Relaxed structures: Pmn21 Te2SO7(010) on Pnnm OsAs2(101)

2 cells of Te2SO7(010) on 2 of OsAs2(101), with [001] along [1-1-1]; the film is strained by −0.7% and −4.7% in the plane and +1.4% along its normal. The learned potential PET-MAD placed the film on the substrate, for up to three pairs of terminations. DFT then relaxed up to 6 Å on each side of the interface, with the rest of the substrate held and the rest of the film rigid, and the same atoms of each slab alone.

The interface (72 As, 84 O, 36 Os, 12 S and 24 Te atoms), relaxed in r2SCAN+rVV10:
228
Lattice="6.1967 6.2004 0 -6.1967 6.2004 0 0 0 60.48" pbc="T T F"
As 0.846 1.77 6.799
As -3.951 4.871 6.791
As 2.245 4.871 6.791
As 0.846 7.97 6.799
Os 0.082 5.747 7.286
Os -3.185 8.847 7.286
Os 3.012 8.847 7.286
Os 0.082 11.947 7.286
As -0.849 3.477 7.4
As -2.252 6.579 7.399
As 3.945 6.579 7.399
As -0.849 9.678 7.4
As 2.271 3.384 9.406
As -5.373 6.482 9.406
As 0.824 6.482 9.406
As 2.271 9.584 9.406
Os -0.011 4.184 9.839
Os -3.089 7.285 9.838
Os 3.107 7.285 9.838
Os -0.011 10.384 9.839
As -0.841 1.913 10.257
As -2.258 5.016 10.255
As 3.938 5.016 10.255
As -0.841 8.113 10.257
As 0.829 4.963 12.02
As -3.927 8.063 12.02
As 2.27 8.063 12.02
As 0.829 11.163 12.02
Os 0 2.668 12.47
Os -3.098 5.769 12.47
Os 3.098 5.769 12.47
Os 0 8.869 12.47
As -2.269 3.474 12.921
As -0.829 6.574 12.921
As 5.368 6.574 12.921
As -2.269 9.675 12.921
As 0.829 3.485 14.662
As -3.927 6.585 14.662
As 2.269 6.585 14.662
As 0.829 9.685 14.662
Os 0 1.19 15.112
Os -3.098 4.29 15.112
Os 3.098 4.29 15.112
Os 0 7.391 15.112
As -0.829 5.096 15.563
As -2.27 8.196 15.563
As 3.927 8.196 15.563
As -0.829 11.296 15.563
As 0.829 2.007 17.304
As -3.927 5.107 17.304
As 2.269 5.107 17.304
As 0.829 8.207 17.304
Os 0 5.913 17.754
Os -3.098 9.013 17.754
Os 3.098 9.013 17.754
Os 0 12.113 17.754
As -0.829 3.618 18.205
As -2.27 6.718 18.205
As 3.927 6.718 18.205
As -0.829 9.818 18.205
As 2.269 3.629 19.945
As -5.368 6.729 19.945
As 0.829 6.729 19.945
As 2.269 9.829 19.945
Os 0 4.434 20.396
Os -3.098 7.535 20.396
Os 3.098 7.535 20.396
Os 0 10.635 20.396
As -0.829 2.14 20.847
As -2.27 5.24 20.847
As 3.927 5.24 20.847
As -0.829 8.34 20.847
As 0.829 5.251 22.588
As -3.927 8.351 22.588
As 2.269 8.351 22.588
As 0.829 11.451 22.588
Os 0 2.956 23.038
Os -3.098 6.056 23.038
Os 3.098 6.056 23.038
Os 0 9.157 23.038
As -2.269 3.762 23.489
As -0.829 6.862 23.489
As 5.368 6.862 23.489
As -2.269 9.962 23.489
As 0.835 3.755 25.235
As 2.266 6.856 25.235
As 0.835 9.95 25.235
As -3.926 6.843 25.253
Os 0.024 1.474 25.711
Os -3.114 4.571 25.662
Os 3.088 4.584 25.694
Os 0.01 7.677 25.661
As -2.256 2.271 26.104
As -0.844 5.368 26.071
As 5.363 5.377 26.092
As -2.271 8.457 26.087
As 0.847 2.222 27.985
As -3.938 5.248 28.032
As 2.255 5.327 27.977
As 0.882 8.339 28.005
Os -0.094 6.106 28.202
Os 3.171 9.197 28.217
Os -0.033 12.361 28.249
Os -3.004 9.269 28.251
As -0.811 10.075 28.467
As -2.219 6.958 28.639
As -0.85 3.895 28.701
As 3.9 7.004 28.782
O -5.986 6.142 30.432
O 2.796 3.233 30.464
S 3.484 3.712 31.639
S -5.597 6.746 31.669
O -1.265 9.606 31.683
O 0.265 1.989 31.76
O 3.263 5.184 31.81
O -4.127 6.538 31.881
O -0.115 12.273 32.799
O 2.876 3.046 32.85
Te 0.63 3.188 33.68
Te 3.716 6.322 33.656
Te -3.058 6.963 33.723
Te -0.012 10.029 33.692
O 1.487 1.582 34.332
O -1.039 2.456 34.263
O 4.569 4.689 34.285
O -3.769 5.272 34.285
O 2.04 5.616 34.25
O -0.736 8.37 34.299
O 0.795 3.749 35.604
O 3.876 6.838 35.619
O 0.545 10.239 35.595
O -3.148 3.15 35.671
O -0.059 6.263 35.681
O -2.575 7.115 35.693
Te -1.524 2.256 36.222
Te -4.001 4.788 36.22
Te 1.575 5.385 36.209
Te -0.933 7.884 36.266
O 0.167 0.268 37.283
O 3.268 3.369 37.282
O -1.735 4.534 37.354
O 1.363 7.634 37.354
O 0.448 5.022 38.186
O -1.305 6.738 38.204
O 3.546 8.123 38.186
O 1.793 9.838 38.204
S -0.998 5.298 38.379
S 2.101 8.398 38.379
S 0.54 0.659 38.642
S 3.639 3.76 38.642
O 0.243 2.101 38.816
O 3.342 5.201 38.816
O -4.213 6.582 38.831
O -1.114 9.682 38.831
O 2.896 2.996 39.668
O -1.389 4.904 39.734
O 5.994 6.096 39.668
O 1.71 8.004 39.734
Te 0.607 3.237 40.785
Te 3.706 6.338 40.785
Te -3.041 6.923 40.752
Te 0.057 10.023 40.752
O 1.512 1.587 41.317
O -0.992 2.34 41.346
O 4.61 4.688 41.317
O -3.86 5.257 41.314
O 2.106 5.44 41.346
O -0.761 8.357 41.314
O -3.129 3.142 42.721
O 0.772 3.714 42.733
O -0.031 6.242 42.721
O 3.87 6.815 42.733
O -2.529 6.999 42.698
O 0.569 10.099 42.698
Te -1.497 2.274 43.293
Te -4.027 4.789 43.263
Te 1.602 5.374 43.293
Te -0.929 7.889 43.263
O 0.168 0.258 44.313
O 3.267 3.358 44.313
O -1.735 4.534 44.382
O 1.363 7.634 44.382
O 0.448 5.022 45.214
O -1.305 6.738 45.232
O 3.546 8.123 45.214
O 1.793 9.838 45.232
S -0.998 5.298 45.407
S 2.101 8.398 45.407
S 0.54 0.659 45.671
S 3.639 3.76 45.671
O 0.243 2.101 45.845
O 3.342 5.201 45.845
O -4.213 6.582 45.86
O -1.114 9.682 45.86
O 2.896 2.996 46.697
O 5.994 6.096 46.697
O -1.389 4.904 46.762
O 1.71 8.004 46.762
Te 0.605 3.236 47.827
Te 3.704 6.336 47.827
Te -3.079 6.92 47.816
Te 0.02 10.02 47.816
O 1.478 1.592 48.375
O -1.03 2.459 48.42
O 4.576 4.692 48.375
O -3.853 5.283 48.417
O 2.068 5.559 48.42
O -0.755 8.384 48.417
O -0.078 6.238 49.744
O 3.02 9.339 49.744
O 0.818 3.718 49.788
O 3.916 6.818 49.788
O -2.6 7.144 49.785
O 0.498 10.244 49.785
Te -1.565 2.295 50.394
Te -4.024 4.754 50.389
Te 1.533 5.395 50.394
Te -0.926 7.854 50.389
O -1.773 4.541 51.321
O 1.326 7.641 51.321
O 0.401 4.981 52.217
O -1.335 6.719 52.211
O 3.499 8.081 52.217
O 1.763 9.819 52.211
S -1.065 5.253 52.45
S 2.034 8.353 52.45
O -1.476 4.845 53.74
O 1.623 7.945 53.74

The strained slab of Pmn21 Te2SO7(010) alone (84 O, 12 S and 24 Te atoms), relaxed in r2SCAN+rVV10:
120
Lattice="6.1967 6.2004 0 -6.1967 6.2004 0 0 0 38.4" pbc="T T F"
O 0.062 0.164 7.523
O 3.158 3.266 7.521
S 0.49 0.6 8.799
S 3.586 3.701 8.797
O 0.221 2.066 9.023
O 3.315 5.166 9.023
O -4.242 6.536 9.036
O -1.146 9.635 9.034
O 2.878 3.001 9.946
O 5.979 6.099 9.949
Te 0.633 3.212 10.846
Te 3.733 6.309 10.847
Te -3.112 6.969 10.86
Te -0.013 10.067 10.859
O -1.043 2.511 11.439
O 2.056 5.611 11.44
O 1.48 1.614 11.503
O 4.58 4.711 11.503
O -3.815 5.295 11.46
O -0.715 8.393 11.46
O -3.159 3.17 12.844
O 0.8 3.757 12.798
O -0.059 6.271 12.844
O 3.897 6.856 12.798
O -2.571 7.141 12.815
O 0.527 10.241 12.813
Te -1.529 2.29 13.396
Te -4.03 4.8 13.409
Te 1.571 5.391 13.396
Te -0.932 7.9 13.409
O 0.164 0.289 14.457
O 3.26 3.389 14.458
O -1.74 4.554 14.529
O 1.359 7.654 14.529
O 0.444 5.042 15.361
O -1.31 6.758 15.379
O 3.542 8.143 15.361
O 1.789 9.858 15.379
S -1.002 5.318 15.554
S 2.097 8.418 15.554
S 0.536 0.679 15.818
S 3.635 3.78 15.818
O 0.239 2.121 15.992
O 3.338 5.221 15.992
O -4.217 6.602 16.007
O -1.118 9.702 16.007
O 2.892 3.016 16.844
O 5.99 6.116 16.844
O -1.393 4.924 16.909
O 1.705 8.024 16.909
Te -3.045 6.942 17.928
Te 0.053 10.043 17.928
Te 0.603 3.257 17.961
Te 3.701 6.358 17.961
O 1.508 1.607 18.492
O -0.996 2.36 18.521
O 4.606 4.708 18.492
O -3.864 5.277 18.49
O 2.102 5.46 18.521
O -0.766 8.377 18.49
O -3.133 3.162 19.897
O 0.768 3.734 19.908
O -0.035 6.262 19.897
O 3.866 6.835 19.908
O -2.533 7.019 19.873
O 0.565 10.119 19.873
Te -4.031 4.809 20.439
Te -0.933 7.909 20.439
Te -1.501 2.294 20.468
Te 1.598 5.394 20.468
O 0.164 0.278 21.489
O 3.262 3.378 21.489
O -1.74 4.554 21.558
O 1.359 7.654 21.558
O 0.444 5.042 22.39
O -1.31 6.758 22.408
O 3.542 8.143 22.39
O 1.789 9.858 22.408
S -1.002 5.318 22.582
S 2.097 8.418 22.582
S 0.536 0.679 22.846
S 3.635 3.78 22.846
O 0.239 2.121 23.02
O 3.338 5.221 23.02
O -4.217 6.602 23.035
O -1.118 9.702 23.035
O 2.892 3.016 23.872
O -1.393 4.924 23.938
O 5.99 6.116 23.872
O 1.705 8.024 23.938
Te 0.601 3.256 25.002
Te 3.7 6.356 25.002
Te -3.083 6.939 24.991
Te 0.015 10.04 24.991
O 1.473 1.612 25.55
O -1.035 2.479 25.595
O 4.572 4.712 25.55
O -3.857 5.303 25.592
O 2.064 5.579 25.595
O -0.759 8.403 25.592
O -0.082 6.258 26.919
O 3.016 9.358 26.919
O 0.814 3.738 26.964
O 3.912 6.838 26.964
O -2.604 7.164 26.96
O 0.494 10.264 26.96
Te -1.57 2.315 27.569
Te -4.028 4.774 27.565
Te 1.529 5.415 27.569
Te -0.93 7.874 27.565
O -1.777 4.561 28.496
O 1.322 7.661 28.496
O 0.396 5.001 29.392
O -1.34 6.739 29.387
O 3.495 8.101 29.392
O 1.759 9.839 29.387
S -1.069 5.273 29.625
S 2.029 8.373 29.625
O -1.48 4.865 30.916
O 1.618 7.965 30.916
